Relaxed structures: Cmcm Al2TiO5(010) on F-43m ZnSe(110)

2 cells of Al2TiO5(010) on 3 of ZnSe(110), with [100] along [1-1-2]; the film is strained by +1.4% and −3.7% in the plane and +1.4% along its normal. The learned potential PET-MAD placed the film on the substrate, for up to three pairs of terminations. DFT then relaxed up to 6 Å on each side of the interface, with the rest of the substrate held and the rest of the film rigid, and the same atoms of each slab alone.

The strained slab of Cmcm Al2TiO5(010) alone (32 Al, 80 O and 16 Ti atoms), relaxed in r2SCAN+rVV10:
128
Lattice="3.9914 5.6447 0 -7.9828 5.6447 0 0 0 32" pbc="T T F"
O -1.66 3.784 6.922
O 2.408 5.141 6.923
O 0.643 2.156 6.982
O 0.105 6.769 6.98
Al -2.812 4.599 7.937
Al -4.424 9.972 7.94
Ti -0.522 2.979 8.004
Ti 1.269 5.947 8.004
Al -6.184 6.983 8.056
Al -1.052 7.587 8.053
O -4.216 3.566 8.178
O -7.013 5.36 8.182
O -2.309 6.267 8.175
O -4.932 8.306 8.184
O -4.779 5.989 8.874
O -2.457 8.581 8.873
O -1.623 1.641 9.005
O 0.373 4.463 9.006
O 0.897 1.976 9.545
O -2.093 4.091 9.539
O 2.839 4.836 9.543
O -0.15 6.949 9.543
Ti -5.612 4.462 9.596
Ti -3.616 7.283 9.596
Al -0.158 0.593 10.021
Al -3.082 2.685 10.02
Al 1.85 3.43 10.02
Al -1.096 5.49 10.021
O -4.492 3.715 10.852
O -6.731 5.207 10.853
O -2.539 6.476 10.852
O -4.692 8.091 10.853
O -0.561 0.903 11.737
O -2.678 2.374 11.736
O 1.422 3.708 11.736
O -0.67 5.214 11.736
Al -4.05 3.358 12.601
Al -7.172 5.564 12.601
Al -2.054 6.18 12.601
Al -5.176 8.386 12.601
Ti -1.619 1.639 13.024
Ti 0.376 4.462 13.024
O -3.16 4.845 13.091
O -6.063 6.897 13.09
O -1.165 7.667 13.091
O -4.067 9.719 13.09
O -5.61 4.46 13.513
O -3.615 7.283 13.513
O -0.624 3.051 13.816
O 1.372 5.874 13.816
O -0.169 0.614 14.241
O -3.07 2.663 14.242
O 1.827 3.436 14.241
O -1.074 5.486 14.242
Ti -4.613 5.87 14.306
Ti -2.617 8.693 14.306
Al 0.941 1.946 14.73
Al -2.182 4.153 14.729
Al 2.937 4.769 14.73
Al -0.186 6.975 14.729
O -3.534 5.149 15.612
O -5.689 6.598 15.611
O -1.538 7.972 15.612
O -3.693 9.42 15.611
O 0.457 2.324 16.447
O -1.701 3.774 16.446
O 2.453 5.146 16.447
O 0.295 6.596 16.446
Al -3.052 4.769 17.328
Al -6.174 6.975 17.328
Al -1.056 7.591 17.328
Al -4.178 9.798 17.328
Ti -0.622 3.051 17.752
O -4.158 3.434 17.818
O -7.061 5.486 17.818
Ti 1.374 5.873 17.752
O -2.162 6.256 17.818
O -5.065 8.308 17.818
O -4.612 5.872 18.241
O -2.617 8.694 18.241
O -1.622 1.64 18.544
O 0.374 4.463 18.544
O 0.829 2.025 18.968
O -2.072 4.074 18.97
Ti -5.61 4.459 19.033
O 2.824 4.847 18.968
O -0.076 6.897 18.97
Ti -3.615 7.281 19.033
Al -0.057 0.535 19.457
Al -3.18 2.742 19.456
Al 1.939 3.358 19.457
Al -1.184 5.564 19.456
O -4.559 3.716 20.312
O -6.662 5.204 20.313
O -2.563 6.538 20.312
O -4.666 8.027 20.313
O -0.518 0.861 21.209
O -2.717 2.414 21.205
O 1.477 3.683 21.209
O -0.721 5.236 21.205
Al -4.152 3.428 22.032
Al -7.068 5.491 22.033
Al -2.156 6.25 22.032
Al -5.073 8.313 22.033
Ti -1.62 1.639 22.455
Ti 0.376 4.462 22.455
O -3.107 4.806 22.493
O -6.121 6.939 22.504
O -1.111 7.628 22.493
O -4.126 9.761 22.504
O -5.609 4.461 23.033
O -3.614 7.284 23.033
O -0.628 3.055 23.228
O 1.367 5.877 23.228
O -0.27 0.685 23.886
O -2.978 2.599 23.872
O 1.725 3.508 23.886
O -0.982 5.421 23.872
Al 1.036 1.878 24.043
Al -2.276 4.219 24.032
Al 3.032 4.7 24.043
Ti -4.612 5.871 24.038
Al -0.28 7.041 24.032
Ti -2.617 8.693 24.038
O -3.448 5.051 25.068
O -5.771 6.694 25.074
O -1.452 7.873 25.068
O -3.776 9.516 25.074
